Relaxed structures from a DFT study of interstitial O near the interface of amorphous HfO2 on amorphous InGaZn4O7

They can include metastable forms and reference structures, such as a clean host or a free molecule. Learned potentials proposed many of the starting structures, and made any amorphous part.

A periodic cell (Ga11Hf40In11O158Zn44), relaxed in r2SCAN:
264
Lattice="11 0 0 0 11 0 0 0 26.5684" pbc="T T T"
O 4.391 8.606 0.16
O 10.959 7.094 0.538
O 2.956 6.472 0.673
O 9.745 9.481 0.837
In 1.505 2.465 0.851
O 6.805 8.949 0.869
Zn 7.369 7.08 1.099
Zn 0.195 10.75 1.064
O 6.196 5.521 1.318
Zn 5.955 1.761 1.382
O 1.307 4.433 1.466
Zn 2.877 8.351 1.487
O 1.881 9.946 1.568
In 8.027 10.489 1.562
O 5.19 10.951 1.557
O 10.895 1.542 2.036
Zn 4.455 6.019 1.955
Zn 3.359 0.028 2.21
Zn 10.186 7.912 2.161
O 7.842 1.416 2.32
O 2.669 1.842 2.484
Zn 5.603 9.085 2.487
O 5.468 3.174 2.59
O 8.936 4.109 2.68
Zn 6.963 4.339 2.691
Ga 9.336 2.344 2.782
O 8.447 7.239 2.756
O 4.283 7.783 2.892
Zn 1.495 5.149 3.201
O 7.111 9.933 3.519
O 3.481 5.395 3.579
O 0.149 6.487 3.624
Zn 1.029 1.849 3.718
In 3.786 3.211 3.718
O 10.301 9.147 3.864
In 9.067 5.725 4.104
O 4.03 10.596 4.081
Zn 5.844 0.28 4.258
O 1.77 3.519 4.442
O 10.005 1.88 4.522
O 2.216 8.347 4.516
Zn 8.255 8.743 4.51
O 7.128 4.871 4.621
Ga 3.615 7.005 4.604
Ga 0.436 7.933 4.74
Zn 10.267 10.921 4.664
O 5.088 2.063 5.036
O 1.299 0.305 5.106
Ga 2.747 10.012 5.183
Zn 6.449 3.345 5.49
O 8.287 7.209 5.664
O 5.04 7.313 5.729
O 10.093 5.016 5.846
Zn 1.09 4.718 5.894
Zn 9.633 3.137 6.077
Zn 6.565 6.127 6.094
O 9.133 10.364 6.109
O 6.559 10.806 6.094
O 2.436 6.096 6.225
Ga 1.155 1.381 6.648
O 0.131 7.891 6.55
Zn 4.56 1.52 6.759
O 7.89 2.478 6.757
Ga 8.058 0.588 6.945
O 0.504 3.057 6.915
O 5.367 4.485 6.865
Zn 5.142 8.779 6.911
O 3.101 9.382 6.915
O 5.434 10.727 7.045
In 9.47 6.601 7.331
O 2.802 1.118 7.42
Zn 3.734 5.309 7.48
Zn 1.979 7.676 7.54
Zn 10.397 9.543 7.451
O 0.024 0.421 7.733
O 7.633 5.543 7.977
In 6.591 3.683 8.436
O 6.333 8.287 8.416
O 5.205 2.093 8.524
Ga 2.603 10.459 8.482
O 7.795 0.3 8.72
Zn 0.656 3.923 8.716
O 10.69 5.598 8.741
O 9.412 8.392 8.767
O 1.29 9.159 8.792
O 2.621 4.177 8.874
O 3.456 6.945 8.852
Zn 5.764 0.404 9.294
Zn 3.3 2.379 9.25
Ga 0.224 0.973 9.484
In 6.74 6.472 9.635
Zn 4.624 8.347 9.586
O 4.136 10.226 9.588
O 10.707 2.659 9.837
In 7.734 9.348 9.794
O 2.03 0.792 9.85
O 5.328 4.925 10.026
O 7.351 3.16 10.428
In 10.93 8.966 10.393
O 10.107 10.91 10.427
Zn 8.162 1.363 10.459
In 3.272 5.533 10.45
Ga 10.278 5.934 10.475
O 8.43 6.152 10.897
O 6.057 7.995 10.926
O 6.809 10.975 10.985
O 4.015 2.152 11.079
O 0.54 7.12 11.101
Zn 5.545 3.363 11.357
In 3.349 0.026 11.523
O 8.926 8.899 11.528
Zn 8.394 4.303 11.661
O 10.39 4.581 11.747
Zn 10.719 2.656 11.789
O 1.594 9.812 11.924
O 2.255 4.635 12.078
O 3.704 6.913 12.091
Zn 2.071 7.979 12.199
O 9.027 1.615 12.291
Zn 9.419 10.665 12.272
Zn 2.676 2.703 12.397
Zn 8.278 7.414 12.572
Ga 5.151 7.961 12.632
O 4.694 9.758 12.596
Zn 6.383 10.775 12.875
O 0.97 1.843 12.981
Zn 0.547 5.481 13.077
O 5.122 4.027 13.165
O 3.657 0.946 13.476
O 6.538 7.021 13.452
O 8.155 4.114 13.58
Zn 3.467 5.136 13.61
O 6.503 1.611 13.749
Zn 1.061 10.881 13.691
O 1.383 7.14 13.794
Ga 8.229 2.281 13.876
O 9.538 6.679 13.893
O 10.216 9.986 13.885
Zn 6.453 5.084 14.005
O 7.167 9.599 14.245
Zn 10.737 8.137 14.341
O 2.923 3.227 14.388
O 10.92 4.288 14.641
Zn 4.069 10.277 14.6
Hf 4.775 2.243 14.66
O 4.507 8.211 14.708
O 2.176 9.733 14.897
Hf 1.112 2.705 14.99
O 9.295 1.53 15.174
Hf 9.267 5.264 15.349
O 3.101 5.768 15.435
Hf 2.568 7.724 15.44
Hf 8.727 10.333 15.36
Hf 6.497 7.84 15.541
O 0.963 0.867 15.607
O 7.254 5.892 15.632
O 4.749 0.704 16.016
O 5.092 3.773 16.027
O 8.447 8.354 16.112
O 8.19 3.754 16.235
O 0.634 7.951 16.17
O 7.512 0.469 16.527
O 10.227 10.005 16.623
O 1.825 3.32 16.812
Hf 1.292 10.286 16.869
O 5.365 6.58 17.015
O 5.85 9.114 16.999
Hf 3.38 4.637 17.113
O 9.803 6.032 17.131
Hf 8.716 2.059 17.229
O 2.888 8.782 17.205
Hf 6.592 4.708 17.381
Hf 10.078 8.04 17.467
Hf 5.829 0.079 17.659
O 1.937 0.7 18.084
O 10.24 3.514 18.063
Hf 4.457 7.926 18.201
O 10.15 1.032 18.295
O 7.232 2.862 18.334
O 2.964 6.226 18.311
Hf 0.9 2.308 18.515
O 4.875 4.264 18.496
O 7.67 5.802 18.744
O 0.303 9.398 18.652
O 8.727 8.662 18.916
O 7.496 0.297 18.99
O 4.735 9.877 18.975
O 5.08 1.487 19.209
O 2.305 3.796 19.227
Hf 9.553 5.103 19.186
O 0.282 6.846 19.326
Hf 9.356 10.599 19.563
O 5.624 7.41 19.836
Hf 4.177 3.226 20.089
Hf 1.836 5.668 20.086
Hf 7.199 1.978 20.318
Hf 7.647 7.682 20.302
O 8.64 3.626 20.382
Hf 1.058 8.762 20.373
O 0.622 1.99 20.519
O 2.384 10.307 20.547
O 2.751 7.567 20.609
Hf 4.344 10.964 20.56
O 10.937 4.665 20.735
O 8.975 1.108 20.85
O 8.972 6.396 20.934
O 5.889 3.407 21.108
O 10.869 10.336 21.055
O 3.322 1.664 21.185
O 3.572 5.001 21.19
O 8.337 9.507 21.286
O 6.155 0.506 21.43
Hf 10.004 2.729 21.569
Hf 4.676 7.366 21.673
Hf 1.575 0.703 21.835
O 4.692 9.434 21.898
O 10.943 7.981 22.06
O 6.694 7.976 22.167
O 1.399 5.937 22.31
Hf 10.214 5.883 22.465
O 7.846 2.518 22.672
O 5.732 5.871 22.652
Hf 6.573 10.03 22.726
Hf 9.864 9.857 22.84
O 10.837 1.142 22.95
O 1.732 3.262 22.97
Hf 6.538 4.057 22.97
O 1.661 9.711 22.989
Hf 2.959 4.684 23.146
O 10.291 3.929 23.201
O 8.265 5.475 23.43
O 3.554 7.258 23.364
Hf 1.526 7.708 23.46
O 4.621 3.471 23.631
O 8.268 10.872 23.571
O 2.368 0.988 23.775
O 8.816 8.26 23.785
Hf 7.097 7.06 24.098
O 5.718 0.578 24.232
Hf 0.536 2.464 24.489
O 10.953 6.705 24.463
O 6.03 8.873 24.512
Hf 7.754 1.504 24.653
O 10.793 9.64 24.707
Hf 4.061 1.871 24.849
Zn 9.132 4.142 24.9
O 2.462 5.66 24.877
O 7.177 3.571 24.972
Hf 1.845 10.422 24.982
O 9.54 2.082 25.11
O 5.588 6.107 25.267
O 2.152 8.409 25.281
Hf 3.901 7.16 25.484
O 2.391 2.893 25.588
Hf 9.851 8.076 25.632
O 10.973 4.1 25.731
O 3.659 0.014 25.775
O 8.199 6.957 25.898
O 0.819 0.852 26.05
Hf 5.555 10.166 26.073
O 7.259 0.414 26.338
Zn 5.903 4.389 26.266
O 5.099 2.595 26.379
Hf 1.096 5.613 26.414

A periodic cell (Ga11Hf40In11O158Zn44, charge -1, net moment 1 μB), relaxed in r2SCAN:
264
Lattice="11 0 0 0 11 0 0 0 26.5684" pbc="T T T"
O 4.398 8.6 0.152
O 10.951 7.078 0.529
O 2.931 6.508 0.66
O 6.824 8.886 0.822
In 1.482 2.465 0.897
O 9.783 9.443 0.856
Zn 7.363 7.005 1.077
Zn 0.209 10.746 1.128
O 6.108 5.463 1.328
O 1.301 4.455 1.446
Zn 5.957 1.754 1.549
Zn 2.872 8.405 1.47
O 5.226 10.921 1.534
O 1.93 10.019 1.621
In 8.037 10.424 1.551
Zn 4.396 6.08 1.958
O 7.906 1.392 2.126
O 10.896 1.532 2.067
Zn 10.152 7.868 2.187
Zn 3.427 0.1 2.28
Zn 5.636 9.028 2.431
O 2.689 1.906 2.524
O 8.908 4.06 2.719
Zn 6.956 4.387 2.678
O 8.448 7.098 2.692
Ga 9.303 2.293 2.848
O 4.248 7.839 2.894
O 5.565 3.023 2.974
Zn 1.409 5.217 3.169
O 7.133 9.751 3.494
O 3.416 5.472 3.568
O 0.118 6.573 3.638
Zn 1.008 1.85 3.756
In 3.678 3.333 3.817
O 10.262 9.208 3.905
In 9.047 5.685 4.142
O 4.074 10.834 4.188
O 1.618 3.617 4.368
Zn 5.995 0.014 4.476
O 2.228 8.42 4.544
O 10.048 1.897 4.566
O 7.091 4.847 4.645
Ga 3.602 7.051 4.639
Zn 8.301 8.778 4.654
Ga 0.435 8.02 4.754
Zn 10.127 10.969 4.782
Zn 6.496 3.053 4.948
O 7.231 1.345 5.05
O 1.305 0.308 5.109
Ga 2.791 10.077 5.212
O 4.616 2.913 5.636
O 8.283 7.165 5.673
O 5.064 7.363 5.708
Zn 1.073 4.724 5.901
O 10.087 4.984 5.874
Zn 6.529 6.093 6.068
O 8.878 10.292 6.114
Zn 9.63 3.082 6.207
O 2.41 6.136 6.234
O 0.108 7.954 6.561
O 5.86 10.758 6.576
Zn 4.706 1.338 6.713
Ga 1.226 1.36 6.66
Ga 7.668 0.617 6.777
Zn 5.32 8.922 6.808
O 0.581 3.035 6.936
O 3.218 9.408 6.918
O 5.341 4.654 7.033
O 8.161 2.463 7.256
In 9.477 6.573 7.33
O 2.883 1.074 7.416
Zn 10.2 9.578 7.399
Zn 3.64 5.342 7.55
Zn 1.982 7.727 7.532
O 0.085 0.335 7.69
O 7.612 5.537 7.965
In 6.744 3.572 8.34
O 6.328 8.25 8.382
O 5.262 2.053 8.51
Ga 2.661 10.455 8.485
O 7.686 0.187 8.656
Zn 0.654 3.892 8.735
O 10.68 5.569 8.748
O 9.419 8.36 8.757
O 2.609 4.163 8.916
O 3.431 6.929 8.888
O 1.416 9.12 8.863
Zn 3.367 2.369 9.179
Zn 5.798 0.456 9.438
Ga 0.237 0.935 9.434
Zn 4.626 8.345 9.496
In 6.699 6.418 9.622
O 4.198 10.243 9.6
O 2.039 0.786 9.836
O 10.696 2.608 9.827
In 7.709 9.319 9.753
O 5.306 4.919 10.107
Zn 8.251 1.337 10.318
In 10.93 8.949 10.337
O 7.369 3.12 10.42
O 10.086 10.893 10.37
In 3.278 5.521 10.485
Ga 10.265 5.921 10.477
O 8.412 6.118 10.886
O 6.044 7.986 10.888
O 6.907 10.979 11.046
O 4.026 2.131 11.055
O 0.517 7.114 11.11
Zn 5.566 3.337 11.327
In 3.34 0.02 11.512
O 8.926 8.867 11.491
Zn 8.404 4.254 11.635
O 10.398 4.557 11.737
Zn 10.74 2.626 11.773
O 1.588 9.819 11.935
O 2.254 4.622 12.107
O 3.689 6.905 12.136
Zn 2.054 7.979 12.184
Zn 9.357 10.643 12.222
O 9.053 1.607 12.272
Zn 2.705 2.693 12.391
Zn 8.273 7.388 12.534
Ga 5.155 7.962 12.582
O 4.697 9.756 12.593
Zn 6.384 10.781 12.889
O 0.993 1.841 12.986
Zn 0.555 5.467 13.064
O 5.132 4.002 13.167
O 6.528 7.029 13.434
O 3.688 0.953 13.467
O 8.169 4.11 13.573
Zn 3.487 5.133 13.616
Zn 1.032 10.877 13.675
O 6.524 1.604 13.775
Ga 8.251 2.271 13.841
O 1.364 7.143 13.788
O 9.521 6.678 13.883
O 10.185 9.991 13.859
Zn 6.464 5.085 13.97
Zn 10.718 8.142 14.315
O 7.142 9.596 14.271
O 2.937 3.223 14.402
O 10.925 4.288 14.645
Zn 4.067 10.277 14.591
Hf 4.791 2.243 14.66
O 4.499 8.223 14.733
O 2.167 9.746 14.891
Hf 1.122 2.707 14.987
O 9.286 1.533 15.176
Hf 9.262 5.262 15.332
O 3.096 5.773 15.437
Hf 2.559 7.73 15.417
Hf 8.719 10.339 15.352
Hf 6.489 7.845 15.525
O 0.95 0.874 15.611
O 7.244 5.893 15.614
O 4.751 0.7 16.022
O 5.095 3.773 16.038
O 8.446 8.353 16.104
O 8.187 3.767 16.245
O 0.622 7.965 16.155
O 7.515 0.464 16.543
O 10.215 10.013 16.618
O 1.829 3.317 16.82
Hf 1.28 10.281 16.856
O 5.362 6.565 17.018
O 5.855 9.101 17.011
Hf 3.383 4.636 17.107
O 9.797 6.03 17.121
Hf 8.716 2.065 17.22
O 2.874 8.769 17.199
Hf 6.587 4.71 17.372
Hf 10.066 8.038 17.449
Hf 5.826 0.068 17.66
O 1.927 0.689 18.085
O 10.245 3.513 18.058
Hf 4.446 7.919 18.191
O 10.135 1.032 18.303
O 7.226 2.851 18.333
O 2.959 6.214 18.319
Hf 0.897 2.298 18.519
O 4.873 4.26 18.502
O 0.294 9.388 18.644
O 7.671 5.809 18.751
O 8.723 8.649 18.911
O 7.477 0.275 19.008
O 4.715 9.87 18.972
O 5.073 1.478 19.214
O 2.3 3.782 19.241
Hf 9.559 5.097 19.182
O 0.276 6.831 19.324
Hf 9.343 10.589 19.56
O 5.607 7.391 19.826
Hf 4.172 3.216 20.085
Hf 1.831 5.661 20.088
Hf 7.194 1.967 20.32
Hf 7.639 7.646 20.277
O 8.642 3.613 20.37
Hf 1.05 8.759 20.364
O 0.617 1.978 20.525
O 2.738 7.561 20.61
O 2.376 10.302 20.556
Hf 4.34 10.953 20.563
O 10.938 4.654 20.733
O 8.967 1.094 20.852
O 8.974 6.382 20.936
O 5.878 3.392 21.119
O 10.857 10.326 21.052
O 3.319 1.656 21.191
O 3.574 5.002 21.192
O 8.32 9.483 21.28
O 6.148 0.492 21.439
Hf 9.995 2.716 21.573
Hf 4.668 7.337 21.666
Hf 1.576 0.701 21.851
O 4.7 9.409 21.878
O 6.692 7.929 22.146
O 10.939 7.978 22.056
O 1.396 5.933 22.313
Hf 10.217 5.869 22.466
O 7.85 2.514 22.661
O 5.701 5.843 22.675
Hf 6.588 9.985 22.694
Hf 9.864 9.841 22.838
O 10.84 1.136 22.957
O 1.731 3.262 22.99
Hf 6.529 4.03 22.982
O 1.649 9.723 22.995
Hf 2.966 4.676 23.149
O 10.285 3.925 23.194
O 8.243 5.447 23.425
O 3.544 7.272 23.361
Hf 1.518 7.715 23.458
O 8.263 10.867 23.53
O 4.611 3.458 23.68
O 2.375 0.998 23.797
O 8.798 8.251 23.787
Hf 7.088 7.038 24.098
O 5.705 0.602 24.264
Hf 0.535 2.456 24.509
O 10.949 6.703 24.456
O 6.018 8.858 24.481
Hf 7.754 1.463 24.659
O 10.782 9.622 24.703
Hf 4.063 1.87 24.926
Zn 9.116 4.12 24.894
O 2.473 5.652 24.872
O 7.153 3.529 24.979
Hf 1.835 10.431 24.995
O 9.537 2.08 25.098
O 5.583 6.099 25.285
O 2.142 8.413 25.282
Hf 3.897 7.165 25.476
O 2.383 2.887 25.634
Hf 9.841 8.064 25.643
O 10.96 4.1 25.718
O 3.652 0.001 25.786
O 8.206 6.9 25.88
O 0.804 0.843 26.063
Hf 5.569 10.159 26.059
Zn 5.87 4.357 26.248
O 7.331 0.276 26.26
Hf 1.089 5.612 26.395
O 5.091 2.567 26.511

A periodic cell (Ga11Hf40In11O158Zn44), relaxed in HSE06:
264
Lattice="11 0 0 0 11 0 0 0 26.5684" pbc="T T T"
O 4.39 8.592 0.112
O 10.945 7.093 0.537
O 2.946 6.45 0.633
In 1.425 2.506 0.823
O 6.76 8.937 0.92
O 9.696 9.469 0.886
Zn 0.124 10.771 1.045
Zn 7.341 7.076 1.108
O 6.167 5.511 1.315
O 1.867 9.948 1.33
Zn 5.918 1.771 1.432
O 1.274 4.461 1.428
Zn 2.86 8.339 1.428
O 5.173 10.957 1.506
In 7.968 10.474 1.589
O 10.845 1.549 2.037
Zn 4.419 6.009 1.956
Zn 3.309 0.038 2.078
Zn 10.158 7.89 2.177
O 7.826 1.4 2.297
O 2.606 1.833 2.412
Zn 5.521 9.112 2.507
O 5.447 3.175 2.658
O 8.911 4.091 2.713
Zn 6.936 4.364 2.702
Ga 9.293 2.327 2.811
O 8.422 7.214 2.784
O 4.213 7.771 2.868
Zn 1.449 5.168 3.162
O 3.441 5.375 3.568
O 0.109 6.507 3.623
O 7.024 9.934 3.584
Zn 0.987 1.801 3.698
In 3.689 3.176 3.662
O 10.276 9.169 3.904
O 3.93 10.521 3.94
In 9.05 5.687 4.132
Zn 5.696 0.179 4.375
O 1.691 3.513 4.363
Zn 8.223 8.672 4.45
O 9.973 1.859 4.552
O 7.096 4.849 4.638
Ga 3.591 6.982 4.608
O 2.178 8.323 4.552
Ga 0.395 7.935 4.76
Zn 10.137 10.921 4.765
O 4.867 2.01 5.025
O 1.286 0.291 5.093
Ga 2.724 9.993 5.149
Zn 6.178 3.375 5.366
O 8.304 7.16 5.656
O 5.037 7.308 5.7
O 10.139 5.01 5.843
Zn 1.131 4.7 5.861
Zn 9.767 3.111 6.106
Zn 6.556 6.122 6.101
O 8.897 10.213 6.088
O 2.443 6.092 6.189
O 7.42 1.983 6.32
O 5.871 10.679 6.354
Ga 1.247 1.341 6.641
O 0.121 7.914 6.575
Zn 4.727 1.3 6.803
Zn 5.223 8.847 6.844
Ga 7.577 0.162 6.891
O 0.63 3.027 6.922
O 5.365 4.472 6.894
O 3.207 9.444 6.888
O 8.199 2.783 7.255
In 9.474 6.573 7.322
O 2.89 1.082 7.417
Zn 10.274 9.548 7.398
Zn 3.75 5.352 7.466
Zn 2.013 7.704 7.527
O 0.068 0.359 7.665
O 7.606 5.627 7.993
O 5.258 2.051 8.529
In 6.586 3.735 8.47
O 6.238 8.345 8.451
Ga 2.665 10.463 8.498
O 7.628 0.187 8.701
Zn 0.676 3.924 8.72
O 10.682 5.587 8.734
O 3.474 6.917 8.77
O 9.378 8.405 8.757
O 1.388 9.154 8.834
O 2.634 4.182 8.925
Zn 3.334 2.38 9.205
Ga 0.238 0.964 9.408
Zn 5.749 0.525 9.597
In 6.754 6.536 9.636
O 4.172 10.261 9.646
Zn 4.564 8.328 9.71
O 2.034 0.818 9.82
O 10.703 2.636 9.806
In 7.7 9.363 9.846
O 5.371 4.973 10.067
In 10.886 8.987 10.296
O 10.067 10.949 10.346
Zn 8.279 1.392 10.399
O 7.368 3.157 10.443
In 3.311 5.577 10.423
Ga 10.293 5.96 10.461
O 8.456 6.142 10.888
O 6.252 8.081 10.964
O 6.939 0.057 11.09
O 4.047 2.163 11.06
O 0.52 7.18 11.056
Zn 5.569 3.389 11.378
In 3.327 0.062 11.55
O 8.994 8.917 11.511
Zn 8.46 4.298 11.64
O 3.754 7.357 11.579
O 10.479 4.6 11.715
Zn 10.772 2.66 11.758
O 1.572 9.929 11.959
Zn 2.035 8.063 12.107
O 2.432 4.764 12.16
Zn 9.456 10.684 12.246
O 9.098 1.647 12.303
Zn 2.745 2.759 12.414
Zn 8.289 7.428 12.532
Ga 5.181 8.046 12.605
O 4.749 9.848 12.615
Zn 6.422 10.844 12.942
O 1.032 1.919 12.98
Zn 0.597 5.506 13.071
O 5.16 4.027 13.208
O 6.53 7.036 13.424
O 3.717 1.007 13.47
O 8.212 4.135 13.565
O 1.454 7.186 13.723
Zn 1.058 10.912 13.713
O 6.566 1.65 13.82
Zn 3.508 5.019 13.811
Ga 8.293 2.308 13.875
O 9.557 6.701 13.881
O 10.213 10.013 13.888
Zn 6.519 5.109 13.971
Zn 10.762 8.154 14.302
O 7.185 9.602 14.274
O 2.942 3.205 14.445
O 10.953 4.325 14.639
O 4.506 8.17 14.623
Zn 4.082 10.307 14.589
Hf 4.818 2.247 14.701
O 2.213 9.764 14.912
Hf 1.109 2.715 15.005
O 9.326 1.561 15.197
Hf 9.289 5.291 15.345
Hf 2.579 7.743 15.406
Hf 8.751 10.338 15.382
O 3.065 5.781 15.522
Hf 6.523 7.856 15.517
O 0.97 0.871 15.597
O 7.277 5.912 15.617
O 4.779 0.699 16.022
O 5.074 3.791 16.061
O 0.641 7.95 16.121
O 8.469 8.363 16.118
O 8.202 3.785 16.237
O 7.548 0.474 16.553
O 10.257 10.002 16.625
O 1.809 3.319 16.826
Hf 1.315 10.287 16.867
O 5.396 6.586 17.007
O 5.846 9.119 16.966
O 9.826 6.038 17.135
Hf 8.739 2.089 17.228
Hf 3.366 4.628 17.194
O 2.906 8.756 17.184
Hf 6.597 4.718 17.376
Hf 10.109 8.042 17.462
Hf 5.854 0.075 17.67
O 1.945 0.703 18.078
O 10.246 3.51 18.059
Hf 4.485 7.925 18.183
O 10.149 1.031 18.301
O 7.236 2.852 18.324
O 3.003 6.236 18.379
Hf 0.898 2.297 18.525
O 4.894 4.261 18.522
O 0.351 9.378 18.632
O 7.681 5.803 18.744
O 8.763 8.651 18.921
O 7.487 0.269 19.016
O 4.743 9.872 18.962
O 5.087 1.476 19.212
O 2.33 3.799 19.204
Hf 9.554 5.096 19.194
O 0.308 6.846 19.34
Hf 9.353 10.596 19.574
O 5.635 7.422 19.836
Hf 4.187 3.209 20.103
Hf 1.839 5.664 20.117
Hf 7.203 1.969 20.32
Hf 7.665 7.676 20.3
O 8.651 3.613 20.37
Hf 1.062 8.753 20.375
O 0.632 1.977 20.52
O 2.396 10.29 20.587
Hf 4.354 10.949 20.561
O 10.943 4.655 20.725
O 2.727 7.549 20.692
O 8.978 1.107 20.845
O 8.981 6.382 20.934
O 10.87 10.316 21.05
O 5.895 3.392 21.113
O 3.335 1.643 21.189
O 3.561 4.955 21.211
O 8.349 9.497 21.285
O 6.156 0.5 21.431
Hf 10.011 2.719 21.567
Hf 4.696 7.359 21.679
Hf 1.582 0.698 21.859
O 4.719 9.422 21.89
O 10.96 7.956 22.06
O 6.714 7.963 22.161
O 1.396 5.894 22.325
Hf 10.213 5.878 22.476
O 5.753 5.862 22.641
O 7.848 2.514 22.663
Hf 6.6 10.017 22.712
O 10.83 1.13 22.938
O 1.719 3.191 22.935
Hf 9.901 9.837 22.859
Hf 6.536 4.042 22.977
O 1.588 9.71 23.031
Hf 2.932 4.618 23.146
O 10.298 3.923 23.188
O 8.276 5.462 23.445
O 3.582 7.276 23.369
Hf 1.555 7.685 23.443
O 4.615 3.453 23.633
O 8.288 10.857 23.556
O 2.352 0.953 23.808
O 8.851 8.235 23.776
Hf 7.113 7.057 24.097
O 5.733 0.576 24.237
Hf 0.529 2.435 24.482
O 10.969 6.705 24.47
O 6.076 8.875 24.497
Hf 7.752 1.473 24.649
O 2.462 5.653 24.839
O 10.761 9.671 24.77
Hf 4.055 1.859 24.869
Zn 9.132 4.108 24.884
O 7.17 3.541 24.964
Hf 1.832 10.399 25.046
O 9.536 2.08 25.097
O 5.602 6.096 25.251
O 2.137 8.373 25.268
Hf 3.908 7.134 25.464
O 2.389 2.893 25.573
Hf 9.85 8.079 25.645
O 10.984 4.084 25.718
O 3.673 0.006 25.762
O 8.187 6.987 25.908
O 0.798 0.88 26.051
Hf 5.567 10.157 26.063
O 7.293 0.355 26.313
Zn 5.903 4.377 26.254
O 5.096 2.586 26.396
Hf 1.084 5.632 26.367
